Relaxed structures: Pm-3m PrCd(100) on Fm-3m Cu(100)

2 cells of PrCd(100) on 5 of Cu(100), with [01-1] along [01-3]; the film is strained by +3.7% and +3.7% in the plane and −7.8% along its normal. The learned potential PET-MAD placed the film on the substrate, for up to three pairs of terminations. DFT then relaxed up to 6 Å on each side of the interface, with the rest of the substrate held and the rest of the film rigid, and the same atoms of each slab alone.

The interface (6 Cd, 35 Cu and 6 Pr atoms), relaxed in r2SCAN+rVV10:
47
Lattice="2.5239 5.0479 0 -5.0479 2.5239 0 0 0 35.84" pbc="T T F"
Cu -2.524 2.523 6.836
Cu 0 2.523 6.836
Cu -2.524 5.047 6.836
Cu 0 5.047 6.836
Cu -2.524 7.57 6.836
Cu -1.263 1.261 8.554
Cu -3.787 3.784 8.554
Cu -1.263 3.784 8.554
Cu 1.261 3.784 8.554
Cu -1.263 6.308 8.554
Cu 0.001 0.001 10.332
Cu -2.523 2.525 10.332
Cu 0.001 2.525 10.332
Cu -2.523 5.049 10.332
Cu 0.001 5.049 10.332
Cu -1.262 1.262 12.086
Cu -3.786 3.786 12.086
Cu -1.262 3.786 12.086
Cu 1.262 3.786 12.086
Cu -1.262 6.31 12.086
Cu -2.52 2.518 13.873
Cu -0.002 2.53 13.87
Cu 0.001 5.047 13.873
Cu 2.518 5.045 13.873
Cu -2.518 5.051 13.87
Cu -3.784 3.795 15.583
Cu -1.287 1.262 15.658
Cu -1.226 3.783 15.662
Cu 1.261 3.813 15.668
Cu -1.268 6.276 15.653
Cu -2.583 2.514 17.333
Cu 0.001 0.061 17.351
Cu 0.061 2.528 17.39
Cu -2.511 4.987 17.373
Cu -0.003 5.054 17.676
Pr -1.375 2.604 19.832
Pr -2.662 6.37 19.833
Cd -3.905 3.845 21.743
Cd -0.126 5.126 21.679
Pr -1.379 2.593 23.46
Pr -2.65 6.375 23.46
Cd -3.907 3.854 25.271
Cd -0.121 5.116 25.271
Pr -1.383 2.583 27.172
Pr -2.645 6.368 27.172
Cd -3.904 3.844 28.911
Cd -0.118 5.106 28.911

The strained slab of Pm-3m PrCd(100) alone (6 Cd and 6 Pr atoms), relaxed in r2SCAN+rVV10:
12
Lattice="2.5239 5.0479 0 -5.0479 2.5239 0 0 0 22.4" pbc="T T F"
Pr -1.377 2.59 6.768
Pr -2.639 6.375 6.769
Cd -3.901 3.851 8.395
Cd -0.115 5.114 8.395
Pr -1.377 2.59 10.239
Pr -2.639 6.375 10.239
Cd -3.902 3.855 12.082
Cd -0.116 5.117 12.082
Pr -1.378 2.583 13.983
Pr -2.64 6.369 13.983
Cd -3.899 3.845 15.722
Cd -0.113 5.107 15.722

The interface (6 Cd, 35 Cu and 6 Pr atoms), relaxed in r2SCAN+rVV10:
47
Lattice="2.5239 5.0479 0 -5.0479 2.5239 0 0 0 34.56" pbc="T T F"
Cu -2.524 2.523 6.772
Cu 0 2.523 6.772
Cu -2.524 5.047 6.772
Cu 0 5.047 6.772
Cu -2.524 7.57 6.772
Cu -1.263 1.261 8.49
Cu -3.787 3.784 8.49
Cu -1.263 3.784 8.49
Cu 1.261 3.784 8.49
Cu -1.263 6.308 8.49
Cu 0.001 0.001 10.267
Cu -2.523 2.525 10.267
Cu 0.001 2.525 10.267
Cu -2.523 5.049 10.267
Cu 0.001 5.049 10.267
Cu -1.262 1.262 12.021
Cu -3.786 3.786 12.021
Cu -1.262 3.786 12.021
Cu 1.262 3.786 12.021
Cu -1.262 6.31 12.021
Cu -0.002 0.003 13.801
Cu -2.524 2.524 13.785
Cu 0.003 2.52 13.801
Cu -2.522 5.049 13.803
Cu -0.001 5.046 13.804
Cu -1.264 1.256 15.581
Cu -3.783 3.79 15.582
Cu -1.28 3.755 15.559
Cu 1.262 3.785 15.572
Cu -1.244 6.339 15.559
Cu -0.064 4.961 17.289
Cu -2.459 5.133 17.291
Cu -5.033 2.521 17.365
Cu -2.523 2.521 17.395
Cu -0.013 2.525 17.366
Cd -1.505 0.948 19.279
Cd -3.541 4.09 19.279
Pr -0.63 3.51 20.543
Pr -1.893 6.575 20.542
Cd -3.383 4.265 22.368
Cd 0.862 5.818 22.368
Pr -0.63 3.149 24.272
Pr -1.892 6.935 24.272
Cd -3.148 4.407 26.176
Cd 0.638 5.669 26.176
Pr -0.622 3.142 27.827
Pr -1.884 6.928 27.827

The strained slab of Pm-3m PrCd(100) alone (6 Cd and 6 Pr atoms), relaxed in r2SCAN+rVV10:
12
Lattice="2.5239 5.0479 0 -5.0479 2.5239 0 0 0 22.4" pbc="T T F"
Cd -3.154 4.396 6.691
Cd 0.632 5.659 6.691
Pr -0.632 3.135 8.428
Pr -1.894 6.92 8.428
Cd -3.156 4.404 10.317
Cd 0.63 5.665 10.317
Pr -0.636 3.142 12.154
Pr -1.898 6.928 12.154
Cd -3.154 4.399 14.057
Cd 0.632 5.662 14.057
Pr -0.628 3.135 15.709
Pr -1.89 6.921 15.709
